Relaxed crystal structures

ZrRhCu2 (I4/mmm), relaxed in r2SCAN:
{"group": "I4/mmm", "cell": {"a": 3.745, "c": 8.239}, "sites": [["Zr", "2a", 0, 0, 0], ["Rh", "2b", 0, 0, 0.5], ["Cu", "4d", 0, 0.5, 0.25]]}

Cu2BeAl (Fm-3m), relaxed in r2SCAN:
{"group": "Fm-3m", "cell": {"a": 5.656}, "sites": [["Be", "4a", 0, 0, 0], ["Al", "4b", 0.5, 0.5, 0.5], ["Cu", "8c", 0.25, 0.25, 0.25]]}

MgCu2Al (Fm-3m), relaxed in r2SCAN:
{"group": "Fm-3m", "cell": {"a": 6.043}, "sites": [["Mg", "4a", 0, 0, 0], ["Al", "4b", 0.5, 0.5, 0.5], ["Cu", "8c", 0.25, 0.25, 0.25]]}

MgCu2Ga (Fm-3m), relaxed in r2SCAN:
{"group": "Fm-3m", "cell": {"a": 6.034}, "sites": [["Mg", "4a", 0, 0, 0], ["Ga", "4b", 0.5, 0.5, 0.5], ["Cu", "8c", 0.25, 0.25, 0.25]]}

MgCu2Al (P63/mmc), relaxed in r2SCAN:
{"group": "P6_3/mmc", "cell": {"a": 4.153, "c": 7.882}, "sites": [["Al", "2a", 0, 0, 0], ["Mg", "2c", "1/3", "2/3", 0.25], ["Cu", "4f", "1/3", "2/3", 0.5823]]}

MgCu2Al (P3m1), relaxed in r2SCAN:
{"group": "P3m1", "cell": {"a": 4.985, "c": 7.935}, "sites": [["Al", "1b", "1/3", "2/3", 0.063], ["Mg", "1b", "1/3", "2/3", 0.4409], ["Mg", "1c", "2/3", "1/3", 0.5721], ["Mg", "1c", "2/3", "1/3", 0.9457], ["Al", "1a", 0, 0, 0.0089], ["Al", "1a", 0, 0, 0.5099], ["Cu", "3d", 0.8298, 0.1702, 0.2558], ["Cu", "3d", 0.1705, 0.8295, 0.7624]]}

MgCu2Al (Fm-3m), relaxed in PBEsol:
{"group": "Fm-3m", "cell": {"a": 6.033}, "sites": [["Mg", "4a", 0, 0, 0], ["Al", "4b", 0.5, 0.5, 0.5], ["Cu", "8c", 0.25, 0.25, 0.25]]}

ScMgCu2 (Fm-3m), relaxed in PBEsol:
{"group": "Fm-3m", "cell": {"a": 6.307}, "sites": [["Mg", "4a", 0, 0, 0], ["Sc", "4b", 0.5, 0.5, 0.5], ["Cu", "8c", 0.25, 0.25, 0.25]]}

MgCu2Si (P63/mmc), relaxed in r2SCAN:
{"group": "P6_3/mmc", "cell": {"a": 4.01, "c": 8.145}, "sites": [["Si", "2a", 0, 0, 0], ["Mg", "2c", "1/3", "2/3", 0.25], ["Cu", "4f", "1/3", "2/3", 0.5751]]}
